Relaxed point defects in AlLiZn6O8 (Pmn21)

Each is one defect in a periodic cell, named by the atoms that it adds and removes. Nearby atoms may have rearranged, and its site needn't be the most stable one. Unless it was free, the lattice is the bulk crystal's, which may come from another functional.

Zn in place of one Li atom (Al20Li19O160Zn121, charge +1), relaxed in r2SCAN+rVV10:
320
Lattice="6.3963 11.0045 -10.2331 6.3963 -11.0045 -10.2331 -6.3963 0 -15.3496" pbc="T T T"
Zn 6.397 0.904 -33.279
O 4.93 -1.713 -31.287
O 6.397 0.768 -31.296
Zn 4.801 -3.603 -30.691
Al 6.397 -0.925 -30.689
Zn 4.758 1.757 -30.656
O 6.397 -0.893 -28.934
O 4.798 -3.601 -28.726
O 3.202 -0.763 -28.735
O 4.674 1.715 -28.706
O 3.204 4.568 -28.731
Zn 1.612 -7.404 -28.15
Zn 3.201 -4.566 -28.14
Zn 4.797 -1.732 -28.132
Al 3.197 0.899 -28.134
Li 6.397 0.891 -28.139
Zn 1.606 3.589 -28.137
Zn 4.795 3.599 -28.12
Zn 3.201 6.428 -28.14
O 3.2 0.908 -26.37
O 1.599 -7.38 -26.166
O 3.198 -4.535 -26.168
O 1.469 -1.71 -26.167
O 4.929 -1.71 -26.161
O 7.865 -1.715 -26.16
O 6.398 0.765 -26.167
O 1.599 3.609 -26.168
O 4.805 3.609 -26.158
O 3.204 6.454 -26.169
Zn 1.623 -9.25 -25.649
Zn 3.213 -6.411 -25.594
Zn 1.593 -3.582 -25.582
Zn 4.805 -3.586 -25.579
Li 3.197 -0.888 -25.602
Al 6.398 -0.901 -25.578
Li 9.595 -0.893 -25.601
Zn 1.599 1.735 -25.58
Zn 4.797 1.734 -25.574
Zn 7.995 1.736 -25.574
Zn 3.2 4.574 -25.578
Zn 1.594 7.392 -25.596
O -0.003 -0.909 -23.821
O 6.398 -0.907 -23.813
O 0 10.085 -23.813
O 1.712 -9.286 -23.608
O -0.003 -6.462 -23.617
O 3.21 -6.424 -23.622
O 1.603 -3.611 -23.612
O 4.799 -3.609 -23.61
O 3.199 -0.767 -23.617
O 9.592 -0.764 -23.614
O 1.727 1.71 -23.605
O 4.666 1.712 -23.601
O 8.123 1.716 -23.598
O -0.001 4.53 -23.61
O 6.392 4.549 -23.601
O 3.197 4.567 -23.611
O 1.596 7.374 -23.622
Zn 1.619 -7.349 -23.017
Zn -0.002 -4.565 -23.027
Zn 3.204 -4.559 -23.021
Zn 6.4 -4.579 -23.023
Zn 1.594 -1.732 -23.028
Zn 4.8 -1.734 -23.024
Zn 7.991 -1.742 -23.024
Li -0.003 0.888 -23.049
Al 3.196 0.899 -23.025
Li 6.392 0.889 -23.046
Al 9.589 0.9 -23.025
Zn 1.606 3.582 -23.018
Zn 4.793 3.586 -23.018
Zn 7.995 3.595 -23.022
Zn -0.002 6.4 -23.023
Zn 3.203 6.419 -23.021
Zn 1.64 9.214 -23.02
O 3.195 0.904 -21.259
O 9.585 0.9 -21.253
O -1.589 -7.4 -21.056
O 1.592 -7.399 -21.057
O -0.003 -4.578 -21.061
O 6.389 -4.581 -21.054
O 3.193 -4.545 -21.05
O -1.47 -1.716 -21.051
O 1.467 -1.717 -21.052
O -0.001 0.763 -21.062
O 6.389 0.761 -21.06
O -1.595 3.614 -21.051
O 0 6.433 -21.057
O 3.198 6.465 -21.052
O 1.466 9.29 -21.056
O 4.79 -7.4 -21.05
O 4.926 -1.718 -21.047
O 7.863 -1.72 -21.047
O 1.597 3.612 -21.049
O 4.798 3.611 -21.048
O 7.987 3.611 -21.049
Zn 0.002 -6.423 -20.452
Zn 3.201 -6.417 -20.457
Zn 6.392 -6.436 -20.46
Zn -1.596 -3.588 -20.465
Zn 1.588 -3.588 -20.464
Zn 4.801 -3.592 -20.463
Zn 7.983 -3.598 -20.468
Al 0 -0.902 -20.471
Li 3.196 -0.891 -20.491
Al 6.394 -0.904 -20.469
Li 9.586 -0.901 -20.497
Zn -1.598 1.737 -20.473
Zn 1.6 1.735 -20.467
Zn 4.787 1.735 -20.468
Zn 7.978 1.738 -20.477
Zn 0.002 4.57 -20.462
Zn 3.198 4.581 -20.465
Zn 6.39 4.578 -20.464
Zn 1.594 7.401 -20.455
Zn 4.805 7.417 -20.463
Zn 1.64 -9.245 -20.423
O 0.002 -0.908 -18.704
O 6.399 -0.903 -18.702
O 1.724 -9.29 -18.471
O 0.002 -6.462 -18.488
O 6.392 -6.464 -18.487
O 3.195 -6.431 -18.493
O -1.601 -3.615 -18.496
O 1.603 -3.612 -18.495
O 4.798 -3.611 -18.492
O 8.003 -3.612 -18.495
O -3.193 -0.766 -18.501
O 3.201 -0.764 -18.505
O 9.605 -0.763 -18.505
O -1.727 1.715 -18.493
O 1.731 1.716 -18.491
O 4.668 1.717 -18.491
O 8.142 1.724 -18.498
O 11.081 1.719 -18.491
O 6.388 4.548 -18.492
O -3.191 4.58 -18.496
O 0.003 4.55 -18.491
O 3.194 4.582 -18.497
O 1.599 7.403 -18.491
O 4.791 7.399 -18.493
O 3.196 10.242 -18.497
Al 3.2 -10.106 -17.895
Zn 1.606 -7.405 -17.885
Zn 4.789 -7.412 -17.896
Zn 0.002 -4.575 -17.904
Zn 3.2 -4.568 -17.902
Zn 6.398 -4.582 -17.907
Zn 11.153 -1.79 -17.9
Zn -1.589 -1.74 -17.913
Zn 1.602 -1.735 -17.914
Zn 4.8 -1.734 -17.911
Zn 7.985 -1.742 -17.914
Al -3.191 0.9 -17.914
Li 0.004 0.889 -17.937
Al 3.2 0.902 -17.913
Li 6.396 0.895 -17.936
Al 9.581 0.895 -17.907
Zn -1.597 3.591 -17.911
Zn 1.606 3.59 -17.907
Zn 4.783 3.592 -17.908
Zn 7.983 3.599 -17.904
Zn 0 6.428 -17.903
Zn 3.197 6.437 -17.902
Zn 6.391 6.429 -17.906
Zn 1.6 9.271 -17.897
Zn 4.802 9.27 -17.904
O 3.198 -10.098 -16.13
O -3.188 0.9 -16.142
O 3.2 0.905 -16.146
O 9.608 0.906 -16.147
O 6.402 0.766 -15.95
O 1.596 -7.394 -15.922
O 4.797 -7.396 -15.925
O 0.004 -4.573 -15.937
O 6.399 -4.575 -15.937
O 3.202 -4.542 -15.931
O 9.596 -4.542 -15.938
O -4.925 -1.723 -15.928
O -1.467 -1.717 -15.935
O 1.47 -1.715 -15.936
O 4.932 -1.713 -15.935
O 7.872 -1.712 -15.939
O 0.004 0.763 -15.949
O -1.593 3.611 -15.938
O 1.596 3.609 -15.936
O 4.802 3.609 -15.937
O 7.999 3.605 -15.936
O -0.001 6.433 -15.937
O 6.4 6.426 -15.936
O 3.201 6.462 -15.931
O 4.928 9.29 -15.926
Zn -1.591 -3.593 -15.351
Zn 7.991 -3.589 -15.351
Li -3.19 -0.9 -15.382
Al 0.003 -0.903 -15.357
Li 3.2 -0.891 -15.377
Al 6.401 -0.9 -15.357
Li 9.59 -0.894 -15.364
Zn -1.584 1.739 -15.363
Zn 1.607 1.735 -15.354
Zn 4.795 1.733 -15.354
Zn 3.199 4.577 -15.351
Zn 4.797 -9.269 -15.339
Zn 0.002 -6.426 -15.337
Zn 3.198 -6.419 -15.343
Zn 6.394 -6.431 -15.344
Zn 1.598 -3.588 -15.348
Zn 4.807 -3.587 -15.348
Zn 7.994 1.734 -15.347
Zn 0.006 4.575 -15.35
Zn 6.396 4.567 -15.347
Zn 9.591 4.584 -15.346
Zn 1.596 7.412 -15.345
Zn 4.807 7.411 -15.347
O -0.002 -0.901 -13.589
O 6.399 -0.904 -13.591
O 4.666 -9.288 -13.356
O 6.396 -6.458 -13.369
O 3.192 -6.423 -13.374
O -1.61 -3.608 -13.379
O 1.597 -3.605 -13.377
O 4.795 -3.606 -13.378
O 8.002 -3.607 -13.381
O -3.208 -0.762 -13.389
O 3.198 -0.763 -13.39
O -1.747 1.724 -13.383
O 1.726 1.715 -13.377
O 4.666 1.712 -13.377
O 8.132 1.714 -13.375
O 0.002 4.544 -13.377
O 6.398 4.536 -13.376
O 3.197 4.57 -13.383
O 1.605 7.391 -13.375
O 4.795 7.391 -13.374
O 8 7.388 -13.376
Zn 4.784 -7.401 -12.797
Zn -0.002 -4.572 -12.79
Zn 3.196 -4.56 -12.791
Zn 6.398 -4.571 -12.798
Zn -1.585 -1.738 -12.797
Zn 1.599 -1.73 -12.795
Zn 4.801 -1.729 -12.797
Zn 7.991 -1.732 -12.793
Al -3.185 0.895 -12.789
Li -0.002 0.894 -12.82
Al 3.195 0.902 -12.797
Li 6.396 0.891 -12.816
Zn -1.593 3.598 -12.785
Zn 1.605 3.589 -12.789
Zn 4.788 3.586 -12.791
Zn 3.199 6.425 -12.792
Zn 6.396 6.415 -12.798
Zn 4.793 9.263 -12.802
O -3.211 0.905 -11.028
O 3.193 0.907 -11.03
O 6.397 -10.24 -10.789
O 4.796 -7.38 -10.814
O 0 -4.569 -10.821
O 6.395 -4.563 -10.826
O 3.196 -4.534 -10.817
O -1.476 -1.711 -10.82
O 1.463 -1.709 -10.818
O 4.926 -1.709 -10.82
O -0.01 0.766 -10.832
O 6.396 0.767 -10.829
O 1.586 3.605 -10.818
O 4.795 3.607 -10.821
O 6.394 6.42 -10.827
O 3.19 6.452 -10.818
O 4.925 9.282 -10.811
Zn 4.777 -9.25 -10.297
Li 3.195 -0.887 -10.259
Al 6.396 10.084 -10.258
Zn 3.181 -6.409 -10.244
Zn 6.396 -6.413 -10.244
Zn 1.591 -3.58 -10.231
Zn 4.8 -3.58 -10.235
Li -3.194 -0.895 -10.246
Al -0.006 -0.899 -10.237
Al 6.395 -0.899 -10.238
Zn -1.598 1.734 -10.225
Zn 1.598 1.73 -10.234
Zn 4.792 1.732 -10.237
Zn 3.19 4.568 -10.234
Zn 6.393 4.56 -10.233
Zn 4.797 7.393 -10.246
O -0.004 -0.904 -8.469
O 3.181 -6.425 -8.272
O 1.594 -3.605 -8.26
O 4.79 -3.611 -8.263
O 3.194 -0.765 -8.27
O -1.737 1.717 -8.252
O 1.723 1.711 -8.257
O 4.663 1.709 -8.26
O 3.193 4.562 -8.264
O 4.797 7.375 -8.271
Zn 4.771 -7.35 -7.666
Zn 3.188 -4.559 -7.675
Zn 1.595 -1.731 -7.674
Zn 4.796 -1.732 -7.678
Li -0.003 0.889 -7.691
Al 3.194 0.9 -7.677
Zn 1.598 3.583 -7.668
Zn 4.789 3.58 -7.674
Zn 3.191 6.413 -7.677
O 3.197 0.908 -5.908
O 3.2 -4.547 -5.704
O 1.468 -1.715 -5.694
O -0.001 0.764 -5.699
O 1.594 3.61 -5.695
Zn 1.595 -3.591 -5.116
Al 0 -0.902 -5.111
Li 3.199 -0.89 -5.142
Zn 1.604 1.735 -5.115
Zn 3.198 4.578 -5.118
O 0.002 -0.907 -3.34
O 1.731 1.716 -3.129
Zn 1.607 -1.743 -2.568
Li 0.001 0.89 -2.578

Al in place of one Zn atom (Al21Li20O160Zn119, charge +1), relaxed in r2SCAN+rVV10:
320
Lattice="6.3963 11.0045 -10.2331 6.3963 -11.0045 -10.2331 -6.3963 0 -15.3496" pbc="T T T"
Zn 4.799 -1.74 -33.257
Li 6.395 0.883 -33.279
O 4.927 -1.714 -31.279
O 6.397 0.769 -31.294
Zn 4.801 -3.591 -30.693
Al 6.396 -0.899 -30.703
Zn 4.799 1.742 -30.703
O 6.399 -0.904 -28.936
O 4.794 -3.611 -28.718
O 3.199 -0.762 -28.732
O 4.668 1.722 -28.728
O 3.205 4.574 -28.732
Li 6.397 0.891 -28.167
Zn 1.607 -7.422 -28.133
Zn 3.203 -4.573 -28.131
Zn 1.602 -1.732 -28.141
Zn 4.805 -1.733 -28.146
Al 3.2 0.906 -28.145
Zn 1.605 3.592 -28.139
Zn 4.797 3.592 -28.136
Zn 3.2 6.43 -28.134
O 3.199 0.907 -26.378
O 4.929 -1.712 -26.167
O 7.867 -1.716 -26.169
O 6.398 0.764 -26.181
O 1.598 3.611 -26.168
O 4.805 3.611 -26.17
O 3.2 6.461 -26.168
O 1.589 -7.393 -26.145
O 3.191 -4.538 -26.143
O 1.471 -1.727 -26.146
Zn 1.604 -9.283 -25.592
Zn 3.212 -6.432 -25.594
Zn 1.589 -3.596 -25.596
Zn 4.813 -3.584 -25.589
Li 3.205 -0.887 -25.612
Al 6.401 -0.902 -25.589
Li 9.596 -0.891 -25.608
Zn 1.602 1.738 -25.588
Zn 4.799 1.734 -25.587
Zn 7.998 1.734 -25.585
Zn -0.001 4.571 -25.577
Zn 3.201 4.579 -25.58
Zn 1.591 7.411 -25.578
O -0.001 -0.932 -23.817
O 6.398 -0.91 -23.821
O -0.002 10.099 -23.818
O 1.714 -9.266 -23.608
O 3.186 -6.423 -23.621
O -0.001 -6.279 -23.557
O 1.452 -3.705 -23.559
O 4.761 -3.608 -23.612
O 3.186 -0.789 -23.619
O 9.595 -0.764 -23.619
O 1.725 1.705 -23.611
O 4.659 1.701 -23.61
O 8.123 1.713 -23.608
O 0 4.539 -23.605
O 6.39 4.542 -23.599
O 3.198 4.571 -23.613
O 1.599 7.393 -23.609
Li -0.001 0.885 -23.053
Zn 1.608 -7.403 -23.027
Al -0.002 -4.576 -23.013
Zn 3.193 -4.578 -23.021
Zn 6.385 -4.574 -23.025
Zn 1.595 -1.741 -23.028
Zn 4.812 -1.732 -23.023
Zn 7.997 -1.738 -23.025
Al 3.19 0.889 -23.031
Li 6.394 0.886 -23.05
Al 9.592 0.901 -23.027
Zn 1.605 3.585 -23.023
Zn 4.786 3.58 -23.022
Zn 7.992 3.586 -23.022
Zn -0.003 6.422 -23.021
Zn 3.192 6.43 -23.016
Zn 1.595 9.268 -23.025
O 3.193 0.893 -21.265
O 9.591 0.906 -21.259
O -0.001 -4.577 -21.231
O -1.587 -7.378 -21.066
O 1.588 -7.379 -21.065
O 4.796 -7.39 -21.056
O 6.388 -4.575 -21.056
O 3.181 -4.543 -21.058
O -1.46 -1.737 -21.062
O 1.46 -1.738 -21.062
O 0.001 0.752 -21.066
O 6.39 0.757 -21.062
O 1.595 3.605 -21.052
O 4.794 3.603 -21.052
O -0.003 6.431 -21.052
O 4.924 -1.722 -21.048
O 7.862 -1.719 -21.049
O -1.596 3.609 -21.048
O 7.984 3.605 -21.05
O 3.196 6.461 -21.046
O 1.468 9.292 -21.05
Zn 1.6 -9.265 -20.467
Zn 0.002 -6.433 -20.458
Zn 3.204 -6.429 -20.458
Zn 6.397 -6.433 -20.459
Zn -1.597 -3.594 -20.457
Zn 1.594 -3.594 -20.453
Zn 4.801 -3.595 -20.459
Zn 7.989 -3.594 -20.46
Al 0 -0.908 -20.472
Li 3.197 -0.897 -20.489
Al 6.394 -0.907 -20.466
Li 9.593 -0.894 -20.49
Zn -1.598 1.735 -20.472
Zn 1.602 1.733 -20.47
Zn 4.789 1.728 -20.469
Zn 7.988 1.727 -20.469
Zn -3.198 4.575 -20.457
Zn 0.003 4.573 -20.464
Zn 3.195 4.58 -20.466
Zn 6.385 4.569 -20.465
Zn 1.59 7.415 -20.463
Zn 4.799 7.417 -20.464
O 0.002 -0.919 -18.709
O 6.399 -0.909 -18.699
O 1.729 -9.281 -18.493
O 6.396 -6.462 -18.486
O 0.003 -6.445 -18.507
O 3.195 -6.426 -18.495
O -1.588 -3.622 -18.509
O 1.588 -3.623 -18.505
O 4.791 -3.614 -18.489
O 7.999 -3.61 -18.487
O -3.192 -0.77 -18.504
O 3.198 -0.772 -18.504
O 9.602 -0.753 -18.501
O -1.725 1.71 -18.495
O 1.73 1.711 -18.494
O 4.666 1.712 -18.492
O 8.133 1.72 -18.493
O 11.077 1.739 -18.49
O 0.004 4.544 -18.491
O 6.399 4.546 -18.493
O -3.199 4.572 -18.481
O 3.2 4.574 -18.498
O 1.608 7.394 -18.492
O 4.807 7.394 -18.492
O 3.2 10.246 -18.505
Al 3.198 -10.098 -17.912
Zn 1.607 -7.412 -17.899
Zn 4.791 -7.412 -17.898
Zn -0.001 -4.581 -17.873
Zn 3.198 -4.571 -17.894
Zn 6.401 -4.581 -17.897
Zn -1.594 -1.74 -17.907
Zn 1.601 -1.739 -17.907
Zn 4.804 -1.736 -17.904
Zn 8.001 -1.732 -17.907
Al -3.193 0.897 -17.914
Li 0.003 0.883 -17.936
Al 3.198 0.897 -17.912
Li 6.398 0.89 -17.93
Al 9.603 0.913 -17.912
Zn -1.595 3.585 -17.911
Zn 1.608 3.588 -17.907
Zn 4.79 3.59 -17.907
Zn 7.998 3.591 -17.91
Zn 0.006 6.426 -17.909
Zn 3.206 6.433 -17.906
Zn 6.408 6.427 -17.91
Zn 1.602 9.269 -17.913
Zn 4.797 9.269 -17.909
O 3.198 -10.096 -16.145
O -3.195 0.905 -16.146
O 3.197 0.901 -16.145
O 9.602 0.917 -16.146
O 1.595 -7.39 -15.931
O 4.798 -7.394 -15.926
O -0.002 -4.574 -15.921
O 6.398 -4.578 -15.925
O 3.196 -4.544 -15.924
O 9.594 -4.548 -15.924
O -4.927 -1.718 -15.933
O -1.468 -1.722 -15.936
O 1.468 -1.725 -15.934
O 4.929 -1.718 -15.925
O 7.868 -1.716 -15.926
O 0.002 0.758 -15.949
O 6.398 0.762 -15.94
O -1.591 3.607 -15.937
O 1.598 3.607 -15.936
O 4.801 3.608 -15.936
O 7.995 3.612 -15.941
O 0.002 6.431 -15.937
O 6.408 6.429 -15.942
O 3.205 6.46 -15.933
O 4.931 9.288 -15.933
Li -3.198 -0.893 -15.375
Al 0 -0.906 -15.356
Li 3.197 -0.893 -15.372
Li 9.597 -0.884 -15.374
Zn -1.594 1.731 -15.356
Zn 1.602 1.732 -15.352
Zn 4.792 1.732 -15.352
Zn 7.998 1.735 -15.355
Zn 4.796 -9.272 -15.348
Zn 0 -6.434 -15.333
Zn 3.199 -6.426 -15.336
Zn 6.398 -6.439 -15.336
Zn -1.601 -3.59 -15.333
Zn 1.595 -3.593 -15.33
Zn 4.805 -3.592 -15.339
Zn 7.994 -3.59 -15.339
Al 6.398 -0.903 -15.346
Zn 0.007 4.572 -15.35
Zn 3.199 4.577 -15.349
Zn 6.394 4.57 -15.347
Zn 9.587 4.573 -15.345
Zn 1.602 7.413 -15.349
Zn 4.81 7.411 -15.348
O -0.004 -0.907 -13.589
O 6.397 -0.91 -13.575
O 4.666 -9.288 -13.368
O 6.395 -6.466 -13.357
O 3.196 -6.43 -13.363
O -1.608 -3.607 -13.368
O 1.6 -3.612 -13.361
O 4.792 -3.611 -13.361
O 8 -3.61 -13.36
O -3.207 -0.751 -13.388
O 3.196 -0.766 -13.382
O -1.739 1.722 -13.38
O 1.726 1.716 -13.374
O 4.664 1.716 -13.374
O 8.128 1.718 -13.377
O -0.008 4.55 -13.377
O 6.397 4.542 -13.376
O 3.192 4.575 -13.38
O 1.593 7.392 -13.377
O 4.795 7.391 -13.377
O 8.005 7.391 -13.379
Zn 4.787 -7.418 -12.777
Zn -0.01 -4.579 -12.785
Zn 3.195 -4.571 -12.777
Zn 6.397 -4.583 -12.797
Zn -1.604 -1.728 -12.795
Zn 1.592 -1.732 -12.792
Zn 4.795 -1.732 -12.791
Al -3.208 0.914 -12.797
Li -0.005 0.892 -12.818
Al 3.195 0.904 -12.794
Li 6.395 0.894 -12.817
Zn -1.605 3.593 -12.793
Zn 1.598 3.594 -12.789
Zn 4.786 3.594 -12.79
Zn 3.196 6.433 -12.787
Zn 6.398 6.423 -12.79
Zn 4.799 9.266 -12.793
O -3.204 0.918 -11.031
O 3.197 0.905 -11.026
O 6.397 -10.244 -10.829
O 4.805 -7.394 -10.792
O -0.002 -4.576 -10.816
O 6.393 -4.577 -10.812
O 3.201 -4.539 -10.791
O -1.472 -1.712 -10.818
O 1.465 -1.712 -10.815
O 4.924 -1.727 -10.797
O -0.004 0.766 -10.83
O 6.397 0.756 -10.825
O 1.592 3.609 -10.817
O 4.799 3.612 -10.818
O 6.396 6.429 -10.822
O 3.195 6.459 -10.814
O 4.927 9.287 -10.816
Li -3.201 -0.884 -10.26
Li 3.191 -0.887 -10.261
Zn 4.794 -9.285 -10.241
Zn 3.181 -6.433 -10.243
Zn 6.395 -6.434 -10.243
Zn 1.581 -3.583 -10.235
Zn 4.802 -3.595 -10.246
Al -0.005 -0.899 -10.237
Al 6.396 -0.904 -10.236
Zn -1.602 1.738 -10.234
Zn 1.599 1.735 -10.236
Zn 4.795 1.74 -10.24
Zn 3.195 4.577 -10.229
Zn 4.801 7.411 -10.229
Al 6.396 10.097 -10.236
O 0 -0.908 -8.469
O 3.207 -6.425 -8.271
O 1.634 -3.607 -8.26
O 3.211 -0.786 -8.268
O -1.73 1.72 -8.258
O 1.735 1.703 -8.257
O 4.671 1.707 -8.262
O 3.195 4.567 -8.26
O 4.791 7.391 -8.257
O 4.941 -3.705 -8.21
Zn 4.788 -7.401 -7.678
Zn 3.2 -4.581 -7.673
Zn 1.588 -1.73 -7.672
Zn 4.801 -1.742 -7.679
Li -0.002 0.89 -7.697
Al 3.205 0.892 -7.68
Zn 1.603 3.583 -7.668
Zn 4.791 3.586 -7.672
Zn 3.198 6.425 -7.666
O 3.203 0.896 -5.913
O 3.214 -4.545 -5.71
O 1.472 -1.718 -5.699
O 0.002 0.763 -5.708
O 1.596 3.606 -5.695
Zn 1.598 -3.592 -5.113
Al 0.002 -0.904 -5.118
Li 3.2 -0.895 -5.14
Zn 1.607 1.73 -5.12
O 0.002 -0.91 -3.352
O 1.733 1.712 -3.138
Zn 1.597 -1.737 -2.559
Li 0.001 0.886 -2.585
